Relaxed structures: Pnma BiCuS2(001) on F-43m ZnTe(100)

3 cells of BiCuS2(001) on 4 of ZnTe(100), with [100] along [001]; the film is strained by +4.2% and −1.5% in the plane and −1.9% along its normal. The learned potential PET-MAD placed the film on the substrate, for up to three pairs of terminations. DFT then relaxed up to 6 Å on each side of the interface, with the rest of the substrate held and the rest of the film rigid, and the same atoms of each slab alone.

The interface (24 Bi, 24 Cu, 48 S, 24 Te and 24 Zn atoms), relaxed in r2SCAN+rVV10:
144
Lattice="4.303 4.303 0 -8.606 8.606 0 0 0 57.6" pbc="T T F"
Zn -0.003 0.005 6.523
Zn -4.306 4.308 6.523
Te 0.002 2.439 6.571
Te 0.004 6.177 6.567
Te -4.301 6.742 6.571
Te -4.299 10.48 6.567
Zn -2.15 2.154 8.162
Zn -6.453 6.457 8.162
Zn -2.148 6.455 8.16
Zn -6.451 10.758 8.16
Te -2.165 4.304 9.698
Te 2.165 4.303 9.698
Te -6.468 8.607 9.698
Te -2.138 8.606 9.698
Zn 0 0 11.223
Zn -4.303 4.303 11.223
Zn 0 4.303 11.223
Zn -4.303 8.606 11.223
Te 0 2.151 12.744
Te -4.303 6.455 12.744
Te 0 6.455 12.744
Te -4.303 10.758 12.744
Zn -2.151 2.151 14.265
Zn 2.151 2.151 14.265
Zn -6.455 6.455 14.265
Zn -2.152 6.455 14.265
Te -2.151 4.303 15.787
Te 2.151 4.303 15.787
Te -6.455 8.606 15.787
Te -2.151 8.606 15.787
Zn 0 0 17.308
Zn -4.303 4.303 17.308
Zn 0 4.303 17.308
Zn -4.303 8.606 17.308
Te -0.009 2.163 18.814
Te -4.284 6.47 18.825
Te -0.02 6.452 18.848
Te -4.331 10.735 18.809
Zn -2.156 2.214 20.347
Zn 2.115 2.164 20.339
Zn -6.46 6.474 20.283
Zn -2.169 6.452 20.419
Te 2.508 4.303 21.791
Te -1.95 8.695 21.847
Te -2.32 4.298 22.018
Te -6.691 8.533 21.968
Zn 0.123 4.315 22.528
Zn -4.316 8.999 22.616
Cu -7.27 7.723 24.434
S -4.491 10.326 24.661
S -1.764 7.314 24.806
S 0.943 4.609 24.869
Cu -4.623 4.696 25.213
Cu -1.699 1.793 25.258
S 0.321 0.866 25.659
S -5.468 6.744 25.665
S -2.598 3.8 25.873
Bi 2.058 2.612 26.298
Bi -3.604 8.39 26.339
Bi -0.857 5.576 26.554
Bi -7.399 7.514 28.117
Bi -1.676 1.776 28.183
Bi -4.549 4.644 28.169
S 0.098 3.522 28.719
S -5.665 9.304 28.66
S -2.822 6.422 28.754
Cu 1.981 2.591 29.687
Cu -0.888 5.46 29.687
Cu -3.757 8.329 29.687
S 3.595 4.189 29.785
S 0.726 7.058 29.785
S -2.142 9.926 29.785
S 1.444 2.037 31.837
S -1.425 4.905 31.837
S -4.293 7.774 31.837
Cu -0.171 0.438 31.935
Cu -3.04 3.307 31.935
Cu -5.909 6.175 31.935
S 2.229 5.706 32.926
S -0.64 8.575 32.926
S -3.509 11.443 32.926
Bi 0.475 3.924 33.477
Bi -2.393 6.792 33.477
Bi -5.262 9.661 33.477
Bi -0.107 0.527 35.201
Bi -2.976 3.396 35.201
Bi -5.845 6.264 35.201
S 2.448 3.044 35.754
S -0.42 5.912 35.754
S -3.289 8.781 35.754
Cu 0.542 4.004 36.744
Cu -2.326 6.873 36.744
Cu -5.195 9.741 36.744
S -1.074 2.409 36.839
S -3.942 5.278 36.839
S -6.811 8.146 36.839
S 1.083 4.56 38.892
S -1.786 7.429 38.892
S -4.654 10.297 38.892
Cu -1.608 1.855 38.99
Cu -4.476 4.724 38.99
Cu -7.345 7.593 38.99
S 0.3 0.895 39.981
S -2.569 3.764 39.981
S -5.438 6.632 39.981
Bi 2.054 2.676 40.529
Bi -0.815 5.545 40.529
Bi -3.684 8.414 40.529
Bi -1.675 1.774 42.254
Bi -4.543 4.643 42.254
Bi -7.412 7.511 42.254
S 0.079 3.557 42.804
S -2.79 6.426 42.804
S -5.659 9.294 42.804
Cu 1.981 2.591 43.796
Cu -0.888 5.46 43.796
Cu -3.757 8.329 43.796
S 3.595 4.189 43.893
S 0.726 7.058 43.893
S -2.142 9.926 43.893
S 1.444 2.037 45.945
S -1.425 4.905 45.945
S -4.293 7.774 45.945
Cu -0.171 0.438 46.043
Cu -3.04 3.307 46.043
Cu -5.909 6.175 46.043
S 2.261 5.734 47.033
S -0.608 8.603 47.033
S -3.476 11.472 47.033
Bi 0.5 3.958 47.526
Bi -2.369 6.826 47.526
Bi -5.237 9.695 47.526
Bi -0.088 0.52 49.478
Bi -2.956 3.389 49.478
Bi -5.825 6.257 49.478
S 2.445 3.052 50.028
S -0.424 5.92 50.028
S -3.293 8.789 50.028
Cu 0.366 3.842 50.43
Cu -2.503 6.711 50.43
Cu -5.371 9.58 50.43
S -1.132 2.342 51.11
S -4.001 5.211 51.11
S -6.869 8.08 51.11

The strained slab of Pnma BiCuS2(001) alone (24 Bi, 24 Cu and 48 S atoms), relaxed in r2SCAN+rVV10:
96
Lattice="4.303 4.303 0 -8.606 8.606 0 0 0 40.32" pbc="T T F"
S 1.016 4.478 6.919
S -1.852 7.347 6.919
S -4.721 10.216 6.919
Cu 2.523 5.984 7.585
Cu -0.346 8.852 7.585
Cu -3.215 11.721 7.585
S 0.287 0.879 7.997
S -2.582 3.748 7.997
S -5.45 6.616 7.997
Bi 2.064 2.656 8.551
Bi -0.805 5.525 8.551
Bi -3.674 8.393 8.551
Bi -1.664 1.793 10.489
Bi -4.533 4.662 10.489
Bi -7.401 7.531 10.489
S 0.101 3.57 10.959
S -2.767 6.438 10.959
S -5.636 9.307 10.959
Cu 1.979 2.585 11.982
Cu -0.89 5.454 11.982
Cu -3.758 8.322 11.982
S 3.594 4.183 12.08
S 0.725 7.051 12.08
S -2.144 9.92 12.08
S 1.443 2.03 14.132
S -1.426 4.899 14.132
S -4.295 7.767 14.132
Cu -0.173 0.431 14.229
Cu -3.042 3.3 14.229
Cu -5.91 6.169 14.229
S 2.227 5.7 15.221
S -0.641 8.568 15.221
S -3.51 11.437 15.221
Bi 0.474 3.917 15.772
Bi -2.395 6.786 15.772
Bi -5.264 9.654 15.772
Bi -0.109 0.52 17.496
Bi -2.978 3.389 17.496
Bi -5.846 6.258 17.496
S 2.447 3.037 18.049
S -0.422 5.906 18.049
S -3.291 8.775 18.049
Cu 0.541 3.998 19.039
Cu -2.328 6.866 19.039
Cu -5.197 9.735 19.039
S -1.075 2.403 19.134
S -3.944 5.271 19.134
S -6.813 8.14 19.134
S 1.081 4.553 21.187
S -1.787 7.422 21.187
S -4.656 10.291 21.187
Cu -1.609 1.849 21.285
Cu -4.478 4.718 21.285
Cu -7.346 7.586 21.285
S 0.298 0.888 22.276
S -2.57 3.757 22.276
S -5.439 6.626 22.276
Bi 2.052 2.67 22.824
Bi -0.817 5.538 22.824
Bi -3.685 8.407 22.824
Bi -1.676 1.768 24.549
Bi -4.545 4.636 24.549
Bi -7.413 7.505 24.549
S 0.077 3.55 25.099
S -2.791 6.419 25.099
S -5.66 9.288 25.099
Cu 1.979 2.585 26.09
Cu -0.89 5.454 26.09
Cu -3.758 8.322 26.09
S 3.594 4.183 26.188
S 0.725 7.051 26.188
S -2.144 9.92 26.188
S 1.443 2.03 28.24
S -1.426 4.899 28.24
S -4.295 7.767 28.24
Cu -0.173 0.431 28.338
Cu -3.042 3.3 28.338
Cu -5.91 6.169 28.338
S 2.26 5.728 29.328
S -0.609 8.597 29.328
S -3.478 11.465 29.328
Bi 0.499 3.951 29.821
Bi -2.37 6.82 29.821
Bi -5.239 9.688 29.821
Bi -0.089 0.514 31.773
Bi -2.958 3.382 31.773
Bi -5.826 6.251 31.773
S 2.443 3.045 32.323
S -0.425 5.914 32.323
S -3.294 8.783 32.323
Cu 0.365 3.836 32.725
Cu -2.504 6.705 32.725
Cu -5.373 9.573 32.725
S -1.133 2.336 33.405
S -4.002 5.205 33.405
S -6.871 8.073 33.405

The interface (24 Bi, 24 Cu, 48 S, 24 Te and 24 Zn atoms), relaxed in r2SCAN+rVV10:
144
Lattice="4.303 4.303 0 -8.606 8.606 0 0 0 60.48" pbc="T T F"
Te 0.005 6.438 6.567
Te -4.298 10.741 6.567
Zn -1.569 6.461 8.494
Zn 1.576 6.464 8.499
Zn -5.872 10.764 8.494
Zn -2.727 10.767 8.499
Te -2.152 4.312 9.89
Te 2.153 4.307 9.887
Te -6.455 8.615 9.89
Te -2.15 8.61 9.887
Zn 0 0.021 11.428
Zn -4.303 4.324 11.428
Zn 0.001 4.281 11.425
Zn -4.302 8.584 11.425
Te 0 2.151 12.94
Te -4.303 6.455 12.94
Te 0 6.455 12.94
Te -4.303 10.758 12.94
Zn -2.151 2.151 14.461
Zn 2.151 2.151 14.461
Zn -6.455 6.455 14.461
Zn -2.152 6.455 14.461
Te -2.151 4.303 15.982
Te 2.151 4.303 15.982
Te -6.455 8.606 15.982
Te -2.151 8.606 15.982
Zn 0 0 17.504
Zn -4.303 4.303 17.504
Zn 0 4.303 17.504
Zn -4.303 8.606 17.504
Te 0 2.151 19.025
Te -4.303 6.455 19.025
Te 0 6.455 19.025
Te -4.303 10.758 19.025
Zn -2.134 6.439 20.533
Zn 2.137 6.449 20.533
Zn -2.174 10.771 20.546
Zn -6.433 10.739 20.553
Te -2.173 8.586 22.045
Te -2.168 4.289 22.086
Te 2.143 4.313 22.074
Te -6.469 8.6 22.092
Zn -4.344 4.859 23.449
Zn -0.042 0.551 23.515
Zn -0.025 3.744 23.472
Zn -4.29 8.024 23.486
Te 0.385 2.178 25.376
Te -4.511 6.41 25.375
S -1.197 7.719 27.446
S -4.076 10.572 27.428
S 1.653 4.83 27.455
Cu -1.044 2.1 27.651
Cu -3.947 4.963 27.959
Cu -6.862 7.772 28.095
S -1.92 4.071 28.495
S 0.909 1.21 28.669
S -4.812 6.975 28.723
Bi 2.709 3.01 29.1
Bi -0.171 5.866 29.083
Bi -2.999 8.775 29.102
Bi -1.026 2.148 30.973
Bi -3.889 5.021 31.006
Bi -6.751 7.902 31.023
S 0.739 3.924 31.474
S -2.119 6.801 31.477
S -4.979 9.68 31.487
Cu 2.633 2.954 32.503
Cu -0.236 5.823 32.503
Cu -3.105 8.692 32.503
S -0.056 0.249 32.601
S -2.925 3.118 32.601
S -5.793 5.987 32.601
S 2.096 2.4 34.653
S -0.772 5.268 34.653
S -3.641 8.137 34.653
Cu 0.481 0.801 34.751
Cu -2.388 3.67 34.751
Cu -5.257 6.538 34.751
S -1.422 1.766 35.742
S -4.291 4.635 35.742
S -7.16 7.503 35.742
Bi 1.127 4.287 36.293
Bi -1.742 7.155 36.293
Bi -4.61 10.024 36.293
Bi 0.545 0.89 38.017
Bi -2.324 3.759 38.017
Bi -5.193 6.627 38.017
S 3.1 3.407 38.57
S 0.232 6.276 38.57
S -2.637 9.144 38.57
Cu 1.194 4.367 39.56
Cu -1.674 7.236 39.56
Cu -4.543 10.104 39.56
S -0.422 2.772 39.655
S -3.29 5.641 39.655
S -6.159 8.51 39.655
S 1.735 4.923 41.708
S -1.134 7.792 41.708
S -4.002 10.66 41.708
Cu -0.956 2.219 41.807
Cu -3.824 5.087 41.807
Cu -6.693 7.956 41.807
S 0.952 1.258 42.797
S -1.917 4.127 42.797
S -4.786 6.995 42.797
Bi 2.706 3.039 43.345
Bi -0.163 5.908 43.345
Bi -3.032 8.777 43.345
Bi -1.022 2.137 45.07
Bi -3.891 5.006 45.07
Bi -6.76 7.874 45.07
S 0.731 3.92 45.62
S -2.138 6.789 45.62
S -5.006 9.657 45.62
Cu 2.633 2.954 46.611
Cu -0.236 5.823 46.611
Cu -3.105 8.692 46.611
S -0.056 0.249 46.709
S -2.925 3.118 46.709
S -5.793 5.987 46.709
S 2.096 2.4 48.761
S -0.772 5.268 48.761
S -3.641 8.137 48.761
Cu 0.481 0.801 48.859
Cu -2.388 3.67 48.859
Cu -5.257 6.538 48.859
S -1.39 1.795 49.849
S -4.259 4.663 49.849
S -7.127 7.532 49.849
Bi 1.152 4.321 50.342
Bi -1.717 7.19 50.342
Bi -4.585 10.058 50.342
Bi 0.564 0.883 52.294
Bi -2.304 3.752 52.294
Bi -5.173 6.62 52.294
S 3.097 3.415 52.844
S 0.228 6.284 52.844
S -2.641 9.152 52.844
Cu 1.018 4.205 53.246
Cu -1.851 7.074 53.246
Cu -4.719 9.943 53.246
S -0.48 2.706 53.926
S -3.349 5.574 53.926
S -6.217 8.443 53.926
